Relaxed structures from a DFT study of an ordered monolayer of the thiol C11H24S (R-SH → RS* + ½ H2, R = undecyl) on bare Cu(111)

They can include metastable forms, forms that only their symmetry keeps from distorting, and reference structures, such as a clean host or a free molecule. Many lattices were held, and may come from another functional. Learned potentials proposed many of the starting structures, and made any amorphous part.

A slab (22 C, 28 Cu, 46 H and 2 S atoms), relaxed in rev-vdW-DF2 with the first 14 atoms held:
98
Lattice="-6.2938 6.5407 0 -3.7763 -2.1802 0 0 0 42" pbc="T T F"
Cu -3.776 -0.727 1
Cu -1.259 -0.727 1
Cu -5.035 1.453 1
Cu -2.518 1.453 1
Cu -8.811 3.634 1
Cu -6.294 3.634 1
Cu -3.776 3.634 1
Cu -2.518 -1.453 3.055
Cu -6.294 0.727 3.055
Cu -3.776 0.727 3.055
Cu -1.259 0.727 3.055
Cu -7.553 2.907 3.055
Cu -5.035 2.907 3.055
Cu -6.294 5.087 3.055
Cu -5.034 -0.02 5.134
Cu -7.545 4.36 5.115
Cu -5.038 4.36 5.146
Cu -2.54 0.007 5.179
Cu -6.308 2.18 5.15
Cu -3.757 2.189 5.192
Cu -10.049 4.366 5.165
Cu -5.06 1.431 7.154
Cu -8.791 3.636 7.24
Cu -6.282 3.659 7.207
Cu -7.544 5.789 7.162
Cu -3.758 -0.743 7.305
Cu -2.551 1.454 7.308
Cu -3.812 3.577 7.311
S -7.515 2.843 9.083
S -1.271 1.214 9.177
H -4.911 1.435 9.66
H -6.029 5.422 9.859
C -4.862 0.518 10.275
C -8.839 3.105 10.366
H -3.843 0.448 10.691
H -8.481 5.209 10.685
H -3.14 2.837 10.897
H -5.097 4.335 10.926
C -8.516 4.276 11.28
C -5.923 0.536 11.365
H -7.511 4.142 11.721
H -5.646 2.623 11.837
H -0.482 0.206 11.947
H -2.157 1.743 11.89
C -5.679 1.657 12.377
C -9.557 4.396 12.397
H -4.682 1.525 12.836
H -2.883 -0.07 12.888
H -5.85 5.609 12.932
H -3.954 4.094 13.024
C -2.952 -1.044 13.411
C -6.737 1.734 13.477
H -8.247 5.318 13.851
H -3.034 2.933 13.985
H -6.356 3.796 14.006
H -4.987 -0.749 14.091
C -3.99 -0.947 14.529
C -6.445 2.816 14.515
H -0.297 0.249 15.031
H -5.457 2.624 14.974
H -3.58 1.106 15.073
H -8.488 3.13 15.16
C -3.671 0.121 15.573
C -7.502 2.916 15.614
H -2.678 -0.084 16.016
H -7.607 1.93 16.109
H -5.705 0.437 16.246
H -7.082 4.962 16.179
C -4.714 0.219 16.686
C -7.186 3.974 16.67
H -6.199 3.757 17.12
H -4.815 -0.769 17.178
H -4.284 2.261 17.25
H -9.223 4.297 17.326
C -4.382 1.273 17.741
C -8.238 4.065 17.774
H -3.387 1.056 18.175
H -8.352 3.07 18.248
H -1.509 -0.446 18.384
H -6.41 1.588 18.434
C -5.414 1.369 18.864
C -7.913 5.097 18.852
H -6.928 4.864 19.298
H -5.508 0.382 19.358
H -4.994 3.411 19.42
H -3.651 -1.116 19.509
C -5.068 2.424 19.914
C -2.672 -1.369 19.957
H -4.062 2.215 20.319
H -9.092 4.169 20.406
H -2.21 0.653 20.641
H -7.087 2.727 20.695
C -2.335 -0.362 21.056
C -6.072 2.502 21.063
H -1.393 -0.628 21.564
H -6.123 1.546 21.61
H -3.128 -0.315 21.819
H -5.796 3.287 21.786

A slab (22 C, 28 Cu, 46 H and 2 S atoms), relaxed in rev-vdW-DF2 with the first 14 atoms held:
98
Lattice="-6.2938 6.5407 0 -3.7763 -2.1802 0 0 0 42" pbc="T T F"
Cu -3.776 -0.727 1
Cu -1.259 -0.727 1
Cu -5.035 1.453 1
Cu -2.518 1.453 1
Cu -8.811 3.634 1
Cu -6.294 3.634 1
Cu -3.776 3.634 1
Cu -2.518 -1.453 3.055
Cu -6.294 0.727 3.055
Cu -3.776 0.727 3.055
Cu -1.259 0.727 3.055
Cu -7.553 2.907 3.055
Cu -5.035 2.907 3.055
Cu -6.294 5.087 3.055
Cu -5.026 -0.021 5.13
Cu -6.295 2.173 5.116
Cu -3.761 2.164 5.136
Cu -7.55 4.365 5.138
Cu -5.045 4.379 5.147
Cu -2.52 -0.001 5.199
Cu 0 0.001 5.209
Cu -5.035 1.446 7.169
Cu -6.247 3.564 7.201
Cu -3.78 3.628 7.173
Cu -3.763 -0.698 7.303
Cu -1.266 -0.721 7.273
Cu -2.551 1.506 7.271
Cu -8.798 3.61 7.263
S -7.511 4.347 9.056
S -5.075 -0.411 9.165
H -4.937 2.039 9.498
H -9.709 4.334 10.084
C -4.919 1.152 10.159
C -8.693 4.218 10.489
H -3.913 1.097 10.608
H -6.982 1.42 10.723
H -8.582 3.194 10.882
H -2.04 -0.274 11.027
C -6.008 1.248 11.218
C -8.385 5.282 11.529
H -5.675 3.332 11.709
H -6.089 0.281 11.75
H -7.385 5.104 11.967
H -4.136 -1.003 12.186
C -5.721 2.357 12.234
C -3.147 -1.209 12.637
H -4.718 2.192 12.671
H -7.749 2.653 12.945
H -9.528 4.338 13.119
H -2.718 0.83 13.21
C -6.751 2.427 13.363
C -2.833 -0.157 13.7
H -6.842 1.428 13.833
H -6.279 4.45 13.973
H -1.851 -0.382 14.158
H -4.868 0.208 14.345
C -6.403 3.454 14.441
C -3.892 -0.051 14.797
H -5.419 3.203 14.881
H -8.429 3.807 15.115
H -4.032 -1.043 15.269
H -3.4 1.966 15.405
C -7.447 3.549 15.553
C -3.54 0.972 15.876
H -7.58 2.551 16.016
H -6.954 5.56 16.18
H -2.56 0.711 16.32
H -5.563 1.352 16.547
C -7.095 4.563 16.641
C -4.584 1.081 16.986
H -6.119 4.297 17.088
H -2.83 -1.605 17.295
H -4.727 0.086 17.45
H -4.089 3.093 17.606
C -8.15 4.661 17.743
C -4.214 2.094 18.069
H -8.298 3.661 18.194
H -1.371 0.125 18.396
H -3.225 1.835 18.49
H -6.231 2.434 18.783
C -7.799 5.661 18.843
C -5.236 2.189 19.202
H -6.82 5.395 19.283
H -3.532 -0.533 19.505
H -5.345 1.195 19.678
H -4.771 4.213 19.79
C -2.557 -0.801 19.95
C -4.866 3.22 20.267
H -8.989 4.735 20.392
H -2.075 1.211 20.646
H -3.864 2.983 20.668
C -2.208 0.195 21.055
H -6.875 3.56 21.055
C -5.867 3.301 21.418
H -1.268 -0.081 21.56
H -3 0.244 21.819
H -5.944 2.335 21.945
H -5.57 4.062 22.157

A slab (22 C, 28 Cu, 46 H and 2 S atoms), relaxed in rev-vdW-DF2 with the first 14 atoms held:
98
Lattice="-6.2938 6.5407 0 -3.7763 -2.1802 0 0 0 42" pbc="T T F"
Cu -3.776 -0.727 1
Cu -1.259 -0.727 1
Cu -5.035 1.453 1
Cu -2.518 1.453 1
Cu -8.811 3.634 1
Cu -6.294 3.634 1
Cu -3.776 3.634 1
Cu -2.518 -1.453 3.055
Cu -6.294 0.727 3.055
Cu -3.776 0.727 3.055
Cu -1.259 0.727 3.055
Cu -7.553 2.907 3.055
Cu -5.035 2.907 3.055
Cu -6.294 5.087 3.055
Cu -5.02 -0.023 5.147
Cu -2.508 -0.015 5.14
Cu -6.305 2.191 5.144
Cu -3.781 2.171 5.128
Cu -5.037 4.364 5.124
Cu -3.766 -2.175 5.199
Cu -7.537 4.366 5.183
Cu -5.049 1.436 7.195
Cu -2.541 1.466 7.2
Cu -8.753 3.625 7.228
Cu -3.777 3.597 7.204
Cu -3.814 -0.672 7.292
Cu -1.24 -0.687 7.275
Cu -6.26 3.564 7.262
S -5.441 4.617 9.106
S -2.529 -0.669 9.165
H -6.926 1.709 9.615
H -2.29 1.712 9.771
C -4.055 4.075 10.22
C -2.263 0.752 10.316
H -1.234 0.614 10.691
H -4.387 3.119 10.658
H -7.302 3.9 10.785
H -4.282 0.985 11.041
C -7.549 2.948 11.286
C -3.287 0.717 11.445
H -3.383 -0.318 11.825
H -6.63 2.635 11.824
H -5.793 5.72 11.785
H -2.676 2.653 12.201
C -8.661 3.179 12.306
C -2.909 1.649 12.598
H -5.163 4.402 12.788
H -7.978 5.147 12.896
H -1.97 1.286 13.061
H -4.931 2.124 13.198
C -8.24 4.185 13.379
C -3.992 1.774 13.67
H -7.305 3.831 13.859
H -3.927 -1.738 13.992
H -4.221 0.775 14.09
H -7.136 1.54 14.368
C -9.293 4.419 14.459
C -3.61 2.732 14.798
H -5.792 5.629 14.917
H -2.282 -0.181 15.106
H -2.68 2.372 15.282
H -5.624 3.269 15.376
C -2.546 -1.158 15.556
C -4.696 2.904 15.86
H -7.904 5.002 16.011
H -4.529 -0.576 16.197
H -4.951 1.918 16.292
H -7.821 2.671 16.546
C -3.59 -0.95 16.652
C -4.298 3.865 16.98
H -3.846 -1.929 17.102
H -2.891 0.992 17.305
H -3.367 3.5 17.458
H -6.301 4.426 17.575
C -3.142 0.012 17.752
C -5.376 4.043 18.05
H -2.201 -0.362 18.201
H -5.123 0.587 18.407
H -5.642 3.055 18.471
H -8.461 3.788 18.761
C -4.183 0.206 18.854
C -4.964 4.983 19.183
H -4.439 -0.776 19.294
H -3.487 2.14 19.518
H -7.824 2.412 19.667
H -6.963 5.566 19.752
C -3.73 1.157 19.961
C -6.051 5.174 20.24
H -2.783 0.782 20.395
H -5.716 1.717 20.672
H -6.332 4.189 20.653
H -2.855 -1.615 21.004
C -4.762 1.334 21.073
C -9.419 3.925 21.381
H -4.978 0.375 21.574
H -4.413 2.044 21.839
H -8.544 3.53 21.924
H -6.459 6.23 22.11

A slab (11 C, 16 Cu, 23 H and 1 S atoms), relaxed in rev-vdW-DF2 with the first 8 atoms held:
51
Lattice="5.035 0 0 2.5175 4.3604 0 0 0 42" pbc="T T F"
Cu 2.518 1.453 1
Cu 5.035 1.453 1
Cu 3.776 3.634 1
Cu 6.294 3.634 1
Cu 1.259 0.727 3.055
Cu 3.776 0.727 3.055
Cu 2.518 2.907 3.055
Cu 5.035 2.907 3.055
Cu 3.794 2.167 5.122
Cu 6.29 2.182 5.125
Cu 5.05 4.351 5.119
Cu 5.028 0.001 5.183
Cu 2.548 1.439 7.129
Cu 3.799 3.615 7.142
Cu 5.059 1.427 7.303
Cu 6.312 3.648 7.312
S 5.822 2.454 9.205
H 3.697 3.657 9.44
C 4.305 3.019 10.11
H 3.713 2.113 10.32
H 2.689 0.327 11.142
H 5.231 0.414 11.423
C 4.627 3.778 11.388
H 5.265 3.161 12.048
C 3.332 4.163 12.108
H 2.745 3.245 12.307
H 1.599 1.486 13.226
C 1.028 0.556 13.42
H 4.12 1.509 13.432
C 4.746 0.9 14.114
H 4.176 4.311 14.1
H 6.692 4.326 14.287
H 5.483 2.574 15.275
C 4.915 1.637 15.443
H 2.965 2.578 15.44
H 5.537 1.027 16.126
C 3.586 1.966 16.123
H 3.018 1.029 16.285
H 4.31 3.636 17.295
C 3.747 2.696 17.457
H 6.831 3.633 17.472
H 4.375 2.086 18.135
C 2.421 3.014 18.145
H 1.854 2.075 18.299
H 0.623 0.314 19.329
H 3.123 0.286 19.534
C 2.585 3.73 19.487
H 3.219 3.115 20.152
C 6.289 4.025 20.174
H 5.741 3.093 20.39
H 3.912 0.198 21.127

A slab (11 C, 16 Cu, 23 H and 1 S atoms), relaxed in rev-vdW-DF2 with the first 8 atoms held:
51
Lattice="-2.5175 4.3604 0 -3.7763 -2.1802 0 0 0 42" pbc="T T F"
Cu -3.776 -0.727 1
Cu -1.259 -0.727 1
Cu -5.035 1.453 1
Cu -2.518 1.453 1
Cu -2.517 -1.454 3.055
Cu -3.776 0.727 3.055
Cu -1.259 0.727 3.055
Cu -2.517 2.907 3.055
Cu -5.023 0.013 5.138
Cu -2.491 0.029 5.143
Cu -6.26 2.175 5.127
Cu -3.759 2.163 5.169
Cu -3.719 -0.726 7.139
Cu -1.23 -0.707 7.155
Cu -2.465 1.445 7.306
Cu -4.979 1.48 7.314
S -1.884 2.565 9.215
H -3.455 -0.686 9.359
C -4.32 -0.587 10.048
H -0.942 0.578 10.208
H -3.401 1.022 11.16
H -1.986 -1.081 11.329
C -3.848 0.029 11.357
C -2.83 -0.902 12.025
H -4.71 0.197 12.031
H -3.298 -1.894 12.181
H -1.806 0.599 13.209
H -2.979 2.826 13.309
C -2.292 -0.384 13.358
C -3.82 3.009 14.007
H -3.137 -0.2 14.052
H -4.31 2.026 14.148
H -0.26 0.117 15.211
H -1.442 2.34 15.303
C -3.271 3.496 15.348
H -1.597 -0.68 16.043
C -2.29 2.519 15.993
H -2.784 1.536 16.122
H -5.036 1.799 17.214
H -3.697 -0.331 17.323
C -1.755 2.998 17.342
C -4.558 -0.16 17.998
H -2.606 3.18 18.027
H -1.273 1.035 18.112
H -3.56 1.298 19.241
H -2.204 -0.852 19.356
C -4.047 0.313 19.359
C -3.073 -0.667 20.009
H -4.908 0.48 20.032
H -3.555 -1.64 20.196
H -2.694 -0.288 20.971

A slab (11 C, 16 Cu, 23 H and 1 S atoms), relaxed in rev-vdW-DF2 with the first 8 atoms held:
51
Lattice="-2.5175 4.3604 0 -3.7763 -2.1802 0 0 0 42" pbc="T T F"
Cu -3.776 -0.727 1
Cu -1.259 -0.727 1
Cu -5.035 1.453 1
Cu -2.518 1.453 1
Cu -2.517 -1.454 3.055
Cu -3.776 0.727 3.055
Cu -1.259 0.727 3.055
Cu -2.517 2.907 3.055
Cu -3.748 -2.162 5.143
Cu -2.504 0.007 5.133
Cu -3.743 2.173 5.125
Cu -5.016 -0.022 5.172
Cu -3.728 3.636 7.145
Cu -5.007 1.468 7.166
Cu -3.721 -0.758 7.296
Cu -2.473 1.486 7.294
S -3.227 0.437 9.174
H -3.531 3.772 9.485
C -1.782 -0.175 10.166
H -1.348 0.724 10.636
H -5.108 2.256 10.672
C -2.197 -1.213 11.193
H -2.717 2.359 11.44
H -3.017 -0.815 11.821
C -3.537 2.74 12.081
H -4.31 0.791 12.602
H -3.133 3.633 12.595
C -3.909 1.683 13.119
H -1.912 0.894 13.382
H -4.736 2.064 13.75
C -2.738 1.279 14.012
H -2.335 2.177 14.518
H -3.509 -0.668 14.558
C -3.106 0.233 15.061
H -1.113 -0.563 15.336
H -3.933 0.62 15.688
C -1.938 -0.166 15.96
H -1.532 0.737 16.454
H -5.236 2.259 16.529
C -2.314 -1.197 17.022
H -2.848 2.351 17.321
H -3.142 -0.798 17.64
C -3.671 2.769 17.934
H -3.256 3.674 18.414
H -4.483 0.859 18.524
C -4.064 1.758 19.01
H -2.07 0.933 19.341
H -4.886 2.182 19.619
C -2.907 1.356 19.923
H -2.517 2.224 20.479
H -3.219 0.597 20.659

A slab (11 C, 20 Cu, 23 H and 1 S atoms), relaxed in rev-vdW-DF2 with the first 10 atoms held:
55
Lattice="-5.035 4.3604 0 -3.7763 -2.1802 0 0 0 42" pbc="T T F"
Cu -3.776 -0.727 1
Cu -1.259 -0.727 1
Cu -7.552 1.453 1
Cu -5.035 1.453 1
Cu -2.518 1.453 1
Cu -2.518 -1.453 3.055
Cu -6.294 0.727 3.055
Cu -3.776 0.727 3.055
Cu -1.259 0.727 3.055
Cu -5.035 2.907 3.055
Cu -2.514 -0.02 5.112
Cu -3.787 2.165 5.145
Cu -5.02 4.326 5.133
Cu -5.032 -0.001 5.15
Cu -6.298 2.139 5.188
Cu -3.761 -0.758 7.191
Cu -1.279 -0.724 7.182
Cu -2.492 1.415 7.166
Cu -5.003 1.396 7.303
Cu -7.535 1.455 7.322
S -4.449 2.526 9.198
H -2.139 1.733 9.43
H -3.574 -0.272 9.966
C -3.005 1.805 10.116
H -1.234 -0.188 10.817
C -3.297 0.458 10.753
H -6.522 0.385 10.872
H -4.167 0.541 11.431
C -2.077 -0.056 11.522
H -7.692 2.223 11.528
H -1.753 0.712 12.251
H -5.305 2.339 12.304
C -7.364 2.989 12.257
H -3.173 -1.244 12.963
C -6.136 2.494 13.02
H -6.717 0.408 13.133
H -5.79 3.289 13.709
C -6.376 1.211 13.815
H -4.301 0.6 13.883
H -7.213 1.369 14.522
C -5.146 0.733 14.587
H -1.899 0.817 14.648
H -4.824 1.525 15.29
C -5.373 -0.568 15.356
H -3.289 -1.145 15.46
H -2.451 1.738 16.047
C -4.15 -1.033 16.147
H -5.942 3.416 16.167
H -3.859 -0.245 16.868
C -0.602 -0.168 16.893
H -7.323 1.391 17.011
H -1.458 -0.049 17.581
C -4.416 3.71 17.675
H -4.614 2.748 18.175
H -7.902 2.257 18.45

A slab (11 C, 20 Cu, 23 H and 1 S atoms), relaxed in rev-vdW-DF2 with the first 10 atoms held:
55
Lattice="-5.035 4.3604 0 -3.7763 -2.1802 0 0 0 42" pbc="T T F"
Cu -3.776 -0.727 1
Cu -1.259 -0.727 1
Cu -7.552 1.453 1
Cu -5.035 1.453 1
Cu -2.518 1.453 1
Cu -2.518 -1.453 3.055
Cu -6.294 0.727 3.055
Cu -3.776 0.727 3.055
Cu -1.259 0.727 3.055
Cu -5.035 2.907 3.055
Cu -5.02 -0.03 5.134
Cu -3.771 2.161 5.115
Cu -5.046 4.349 5.15
Cu -2.523 -0.041 5.194
Cu -6.29 2.183 5.155
Cu -7.527 1.424 7.169
Cu -5.019 1.431 7.194
Cu -2.535 1.46 7.185
Cu -3.766 -0.721 7.333
Cu -6.26 3.582 7.313
S -0.726 0.372 9.219
H -7.175 2.258 9.63
H -4.797 2.047 9.683
C -8.067 1.928 10.183
H -3.197 2.269 10.373
C -4.249 2.605 10.471
H -8.102 2.512 11.119
H -5.033 0.092 11.406
C -4.762 2.199 11.852
H -5.842 2.425 11.944
H -3.424 0.516 11.99
C -4.503 0.721 12.147
H -4.255 2.816 12.62
H -1.367 0.367 13.132
C -4.891 0.295 13.562
H -3.512 -1.366 13.651
H -5.97 0.486 13.728
C -4.587 -1.176 13.848
H -4.356 0.928 14.296
H -6.442 2.829 14.842
C -1.139 0.571 15.277
H -4.796 3.267 15.31
H -2.211 0.763 15.483
C -5.862 3.461 15.544
H -4.351 -0.978 15.99
H -6.423 0.927 16.507
H -4.774 1.351 16.972
C -6.15 3.016 16.977
H -2.18 -1.151 17.217
C -5.837 1.539 17.218
H -5.563 3.639 17.681
C -6.119 1.076 18.646
H -5.912 0.002 18.773
H -7.175 1.248 18.916
H -5.497 1.626 19.371

A slab (11 C, 20 Cu, 23 H and 1 S atoms), relaxed in rev-vdW-DF2 with the first 10 atoms held:
55
Lattice="-5.035 4.3604 0 -3.7763 -2.1802 0 0 0 42" pbc="T T F"
Cu -3.776 -0.727 1
Cu -1.259 -0.727 1
Cu -7.552 1.453 1
Cu -5.035 1.453 1
Cu -2.518 1.453 1
Cu -2.518 -1.453 3.055
Cu -6.294 0.727 3.055
Cu -3.776 0.727 3.055
Cu -1.259 0.727 3.055
Cu -5.035 2.907 3.055
Cu -5.037 -0.017 5.126
Cu -2.52 0.005 5.148
Cu -5.023 4.329 5.147
Cu -6.296 2.142 5.159
Cu -3.785 2.157 5.168
Cu -3.762 -0.76 7.186
Cu -4.992 1.41 7.239
Cu -6.319 3.611 7.187
Cu -7.633 1.441 7.302
Cu -2.495 1.419 7.272
S -6.322 0.783 9.072
H -1.749 -0.016 9.748
H -3.757 1.299 10.339
H -4.445 -0.999 10.475
C -2.761 1.753 10.471
C -1.663 0.706 10.585
H -5.782 2.52 11.292
H -2.786 2.392 11.37
C -1.743 -0.028 11.926
H -2.741 -0.498 12.032
H -4.701 3.737 11.981
C -5.697 3.268 12.105
H -1.67 0.708 12.751
H -4.764 0.753 12.918
C -5.779 2.584 13.471
H -3.702 1.993 13.587
H -6.779 2.12 13.588
C -4.701 1.53 13.707
H -5.716 3.351 14.267
H -3.805 -0.978 14.514
H -2.708 0.255 15.136
C -4.781 0.865 15.082
H -5.782 0.411 15.217
C -3.706 -0.198 15.295
H -4.693 1.638 15.871
H -7.829 1.676 16.031
C -3.745 -0.857 16.673
H -6.714 2.878 16.672
H -4.746 -1.298 16.846
C -7.709 2.424 16.837
H -3.614 -0.084 17.456
C -7.737 1.725 18.194
H -6.937 0.97 18.276
H -4.923 3.394 18.36
H -7.601 2.448 19.016
